Relaxed structures: I4/mmm Ba3In2O6(001) on Fm-3m SrS(100)

5 cells of Ba3In2O6(001) on 5 of SrS(100), with [210] along [01-3]; the film is strained by +1.6% and +1.6% in the plane and −1.1% along its normal. The learned potential PET-MAD placed the film on the substrate, for up to three pairs of terminations. DFT then relaxed up to 6 Å on each side of the interface, with the rest of the substrate held and the rest of the film rigid, and the same atoms of each slab alone.

The interface (45 Ba, 30 In, 90 O, 30 S and 30 Sr atoms), relaxed in r2SCAN+rVV10:
225
Lattice="4.2603 8.5205 0 -8.5205 4.2603 0 0 0 61.44" pbc="T T F"
Sr -2.126 2.133 7.003
S -8.517 4.264 6.957
S -4.257 4.264 6.957
S 0.004 4.264 6.957
Sr -6.387 6.393 7.003
Sr -2.126 6.393 7.003
Sr 2.134 6.393 7.003
S -4.257 8.524 6.957
S 0.004 8.524 6.957
Sr -2.126 10.653 7.003
Sr -8.516 4.264 9.945
Sr -4.255 4.264 9.945
Sr 0.005 4.264 9.945
Sr -4.255 8.524 9.945
Sr 0.005 8.524 9.945
S -2.127 2.134 9.96
S -6.387 6.395 9.96
S -2.127 6.395 9.96
S 2.133 6.395 9.96
S -2.127 10.655 9.96
S 0 0 12.967
Sr -2.13 2.13 12.967
S -4.26 4.26 12.967
S 0 4.26 12.967
Sr -6.39 6.39 12.967
Sr -2.13 6.39 12.967
Sr 2.13 6.39 12.967
S -4.26 8.521 12.967
S 0 8.521 12.967
Sr -2.13 10.651 12.967
Sr 0 0 15.979
S -2.13 2.13 15.979
Sr -4.26 4.26 15.979
Sr 0 4.26 15.979
S -6.39 6.39 15.979
S -2.13 6.39 15.979
S 2.13 6.39 15.979
Sr -4.26 8.521 15.979
Sr 0 8.521 15.979
S -2.13 10.651 15.979
S 0.001 4.266 18.888
S -0.004 0.029 19.017
Sr -2.17 2.111 18.97
S -4.236 4.273 19.016
Sr -6.362 6.357 18.97
Sr -2.153 6.44 18.977
Sr 2.172 6.422 18.977
S -4.281 8.521 19.015
S 0.009 8.505 19.014
Sr -2.129 10.655 19.069
Sr -0.001 4.266 21.64
S -2.145 2.187 22.001
S -6.425 6.39 22.002
S -2.073 6.417 22.017
S 2.143 6.356 22.019
S -2.135 10.652 22.044
Sr -0.028 0.146 22.069
Sr -4.128 4.314 22.069
Sr 0.046 8.409 22.076
Sr -4.385 8.5 22.077
O -0.157 0.813 24.631
O -3.489 4.499 24.632
O 0.211 7.82 24.637
O -5.001 8.39 24.637
Ba -3.522 1.883 25.053
Ba -6.044 5.054 25.054
Ba -2.413 7.919 25.061
O -2.091 10.735 25.065
Ba -4.913 11.032 25.062
Ba 0.05 4.375 25.152
In -0.403 1.275 26.637
In -3.034 4.771 26.637
In 0.47 7.411 26.653
In -5.419 8.159 26.653
O 1.306 2.706 26.89
O -1.599 3.069 26.879
O 1.673 5.617 26.898
O -1.241 5.977 26.889
In -2.09 10.741 27.067
O -4.221 6.468 27.165
O 2.163 8.604 27.165
O -4.602 3.483 27.375
O -7.628 3.964 27.364
O -0.826 8.982 27.361
O -3.844 9.462 27.351
Ba 0.033 4.339 28.902
Ba -3.339 1.771 28.961
Ba -5.914 5.227 28.961
Ba 3.412 6.914 28.959
Ba -2.536 7.717 28.959
O 1.313 2.638 30.742
O -1.669 3.064 30.741
O -4.651 3.49 30.742
O -7.633 3.916 30.741
O 1.74 5.62 30.741
O -1.243 6.046 30.742
O -4.225 6.473 30.741
O 2.165 8.602 30.742
O -0.817 9.029 30.741
O -3.799 9.454 30.742
In -0.391 1.359 31.117
In -2.947 4.768 31.117
In 0.461 7.324 31.117
In -5.503 8.176 31.117
In -2.095 10.732 31.117
Ba -3.373 1.787 32.843
Ba 0.035 4.343 32.843
Ba -5.93 5.195 32.843
Ba 3.443 6.899 32.843
Ba -2.521 7.751 32.843
O -0.392 1.359 33.189
O -2.948 4.767 33.189
O 0.46 7.323 33.189
O -5.505 8.175 33.189
O -2.096 10.731 33.189
O -3.373 1.783 35.368
O 0.035 4.339 35.368
O -5.929 5.191 35.368
O 3.443 6.895 35.368
O -2.521 7.747 35.368
Ba -0.391 1.361 35.713
Ba -2.947 4.769 35.713
Ba 0.461 7.325 35.713
Ba -5.504 8.177 35.713
Ba -2.095 10.733 35.713
In -3.374 1.785 37.441
In 0.034 4.341 37.441
In -5.93 5.193 37.441
In 3.442 6.897 37.441
In -2.522 7.749 37.441
O 1.314 2.637 37.815
O -1.67 3.064 37.816
O -4.651 3.489 37.815
O -7.635 3.916 37.816
O 1.738 5.62 37.816
O -1.243 6.046 37.815
O -4.226 6.472 37.816
O 2.166 8.602 37.815
O -0.818 9.028 37.816
O -3.799 9.454 37.815
Ba -0.392 1.36 39.606
Ba -2.948 4.768 39.606
Ba 0.46 7.324 39.606
Ba -5.504 8.176 39.606
Ba -2.096 10.733 39.606
O 1.314 2.638 41.396
O -1.669 3.063 41.397
O -4.651 3.49 41.396
O -7.633 3.916 41.397
O 1.739 5.62 41.397
O -1.243 6.046 41.396
O -4.225 6.472 41.397
O 2.166 8.603 41.396
O -0.817 9.028 41.397
O -3.799 9.455 41.396
In -3.373 1.785 41.772
In 0.035 4.341 41.772
In -5.929 5.194 41.772
In 3.443 6.898 41.772
In -2.521 7.75 41.772
Ba -0.391 1.361 43.499
Ba -2.947 4.769 43.499
Ba 0.461 7.325 43.499
Ba -5.503 8.177 43.499
Ba -2.095 10.733 43.499
O -3.374 1.785 43.845
O 0.034 4.341 43.845
O -5.931 5.193 43.845
O 3.442 6.897 43.845
O -2.522 7.749 43.845
O -0.391 1.357 46.024
O -2.947 4.765 46.024
O 0.461 7.321 46.024
O -5.503 8.173 46.024
O -2.095 10.729 46.024
Ba -3.374 1.786 46.369
Ba 0.035 4.343 46.369
Ba -5.93 5.195 46.369
Ba 3.443 6.899 46.369
Ba -2.521 7.751 46.369
In -0.392 1.359 48.096
In -2.948 4.767 48.096
In 0.46 7.323 48.096
In -5.504 8.175 48.096
In -2.096 10.731 48.096
O 1.312 2.638 48.471
O -1.669 3.063 48.471
O -4.652 3.49 48.471
O -7.633 3.915 48.471
O 1.74 5.62 48.471
O -1.244 6.046 48.471
O -4.225 6.472 48.471
O 2.164 8.602 48.471
O -0.816 9.028 48.471
O -3.8 9.454 48.471
Ba -3.375 1.785 50.267
Ba 0.033 4.341 50.267
Ba -5.931 5.194 50.267
Ba 3.441 6.898 50.267
Ba -2.523 7.75 50.267
O 1.315 2.638 52.061
O -1.671 3.062 52.062
O -4.649 3.49 52.061
O -7.635 3.914 52.062
O 1.738 5.619 52.062
O -1.241 6.046 52.061
O -4.227 6.471 52.062
O 2.167 8.602 52.061
O -0.819 9.027 52.062
O -3.797 9.454 52.061
In -0.388 1.361 52.443
In -2.945 4.769 52.443
In 0.464 7.326 52.443
In -5.501 8.178 52.443
In -2.092 10.734 52.443
Ba -3.368 1.785 54.155
Ba 0.04 4.341 54.155
Ba -5.925 5.193 54.155
Ba 3.448 6.897 54.155
Ba -2.516 7.75 54.155
O -0.392 1.364 54.493
O -2.948 4.772 54.493
O 0.46 7.328 54.493
O -5.504 8.18 54.493
O -2.096 10.736 54.493

The strained slab of I4/mmm Ba3In2O6(001) alone (45 Ba, 30 In and 90 O atoms), relaxed in r2SCAN+rVV10:
165
Lattice="4.2603 8.5205 0 -8.5205 4.2603 0 0 0 43.2" pbc="T T F"
O -0.518 1.536 6.734
O -3.074 4.956 6.733
O 0.334 7.507 6.734
O -5.635 8.36 6.733
O -2.225 10.922 6.733
Ba -3.271 1.673 7.059
Ba 0.138 4.232 7.059
Ba -5.83 5.084 7.058
Ba -2.42 7.637 7.058
Ba -4.976 11.052 7.058
In -0.371 1.353 8.77
In -2.928 4.762 8.768
In 0.48 7.318 8.77
In -5.484 8.171 8.768
In -2.076 10.727 8.768
O 1.317 2.652 9.132
O -4.647 3.505 9.131
O -1.24 6.06 9.132
O 2.168 8.616 9.132
O -3.796 9.469 9.13
O -1.665 3.075 9.163
O -7.629 3.927 9.169
O 1.743 5.631 9.166
O -4.221 6.484 9.165
O -0.813 9.04 9.164
Ba -3.37 1.798 10.946
Ba 0.038 4.354 10.946
Ba -5.926 5.206 10.946
Ba 3.446 6.91 10.947
Ba -2.518 7.762 10.946
O 1.314 2.65 12.734
O -1.668 3.077 12.733
O -4.651 3.502 12.734
O -7.632 3.929 12.733
O 1.74 5.633 12.733
O -1.242 6.058 12.734
O -4.224 6.485 12.733
O 2.166 8.614 12.734
O -0.816 9.041 12.733
O -3.799 9.466 12.734
In -0.39 1.372 13.109
In -2.946 4.78 13.109
In 0.462 7.336 13.109
In -5.503 8.188 13.109
In -2.094 10.744 13.109
Ba -3.373 1.799 14.836
Ba 0.036 4.356 14.836
Ba -5.929 5.207 14.836
Ba 3.444 6.912 14.836
Ba -2.521 7.764 14.836
O -0.391 1.371 15.181
O -2.948 4.779 15.181
O 0.461 7.335 15.181
O -5.504 8.188 15.181
O -2.095 10.744 15.181
O -3.372 1.795 17.36
O 0.036 4.351 17.36
O -5.929 5.204 17.36
O 3.444 6.908 17.36
O -2.52 7.76 17.36
Ba -0.391 1.373 17.706
Ba -2.947 4.781 17.706
Ba 0.461 7.337 17.706
Ba -5.503 8.189 17.706
Ba -2.095 10.745 17.706
In -3.373 1.797 19.433
In 0.035 4.354 19.433
In -5.929 5.205 19.433
In 3.443 6.91 19.433
In -2.521 7.762 19.433
O 1.315 2.65 19.807
O -1.669 3.076 19.808
O -4.65 3.502 19.807
O -7.634 3.928 19.808
O 1.739 5.633 19.808
O -1.242 6.058 19.807
O -4.226 6.485 19.808
O 2.167 8.614 19.807
O -0.817 9.041 19.808
O -3.798 9.466 19.807
Ba -0.391 1.373 21.598
Ba -2.947 4.781 21.598
Ba 0.461 7.337 21.598
Ba -5.504 8.189 21.598
Ba -2.095 10.745 21.598
O 1.314 2.651 23.388
O -1.668 3.076 23.389
O -4.65 3.503 23.388
O -7.633 3.928 23.389
O 1.74 5.632 23.389
O -1.242 6.059 23.388
O -4.224 6.484 23.389
O 2.166 8.615 23.388
O -0.816 9.04 23.389
O -3.798 9.467 23.388
In -3.372 1.798 23.764
In 0.036 4.354 23.764
In -5.929 5.206 23.764
In 3.444 6.91 23.764
In -2.52 7.762 23.764
Ba -0.39 1.373 25.491
Ba -2.946 4.782 25.491
Ba 0.462 7.338 25.491
Ba -5.503 8.19 25.491
Ba -2.095 10.746 25.491
O -3.374 1.797 25.837
O 0.035 4.353 25.837
O -5.93 5.205 25.837
O 3.443 6.909 25.837
O -2.522 7.761 25.837
O -0.39 1.369 28.016
O -2.946 4.777 28.016
O 0.462 7.334 28.016
O -5.503 8.186 28.016
O -2.094 10.742 28.016
Ba -3.373 1.799 28.361
Ba 0.035 4.355 28.361
Ba -5.929 5.207 28.361
Ba 3.444 6.911 28.361
Ba -2.521 7.763 28.361
In -0.391 1.371 30.088
In -2.947 4.779 30.088
In 0.461 7.336 30.088
In -5.503 8.188 30.088
In -2.095 10.744 30.088
O 1.313 2.65 30.464
O -1.668 3.076 30.463
O -4.652 3.502 30.464
O -7.632 3.928 30.463
O 1.74 5.632 30.463
O -1.243 6.059 30.464
O -4.224 6.484 30.463
O 2.165 8.615 30.464
O -0.816 9.04 30.463
O -3.8 9.467 30.464
Ba -3.374 1.798 32.259
Ba 0.034 4.354 32.259
Ba -5.93 5.206 32.259
Ba 3.442 6.91 32.259
Ba -2.522 7.762 32.259
O 1.316 2.65 34.053
O -1.67 3.075 34.054
O -4.649 3.503 34.053
O -7.634 3.927 34.054
O 1.738 5.631 34.054
O -1.24 6.059 34.053
O -4.226 6.483 34.054
O 2.168 8.615 34.053
O -0.818 9.039 34.054
O -3.796 9.467 34.053
In -0.388 1.374 34.435
In -2.944 4.782 34.435
In 0.464 7.338 34.435
In -5.5 8.19 34.435
In -2.092 10.746 34.435
Ba -3.368 1.798 36.148
Ba 0.041 4.354 36.148
Ba -5.924 5.206 36.148
Ba 3.449 6.91 36.148
Ba -2.516 7.762 36.148
O -0.391 1.376 36.485
O -2.947 4.785 36.485
O 0.461 7.341 36.485
O -5.504 8.193 36.485
O -2.095 10.749 36.485
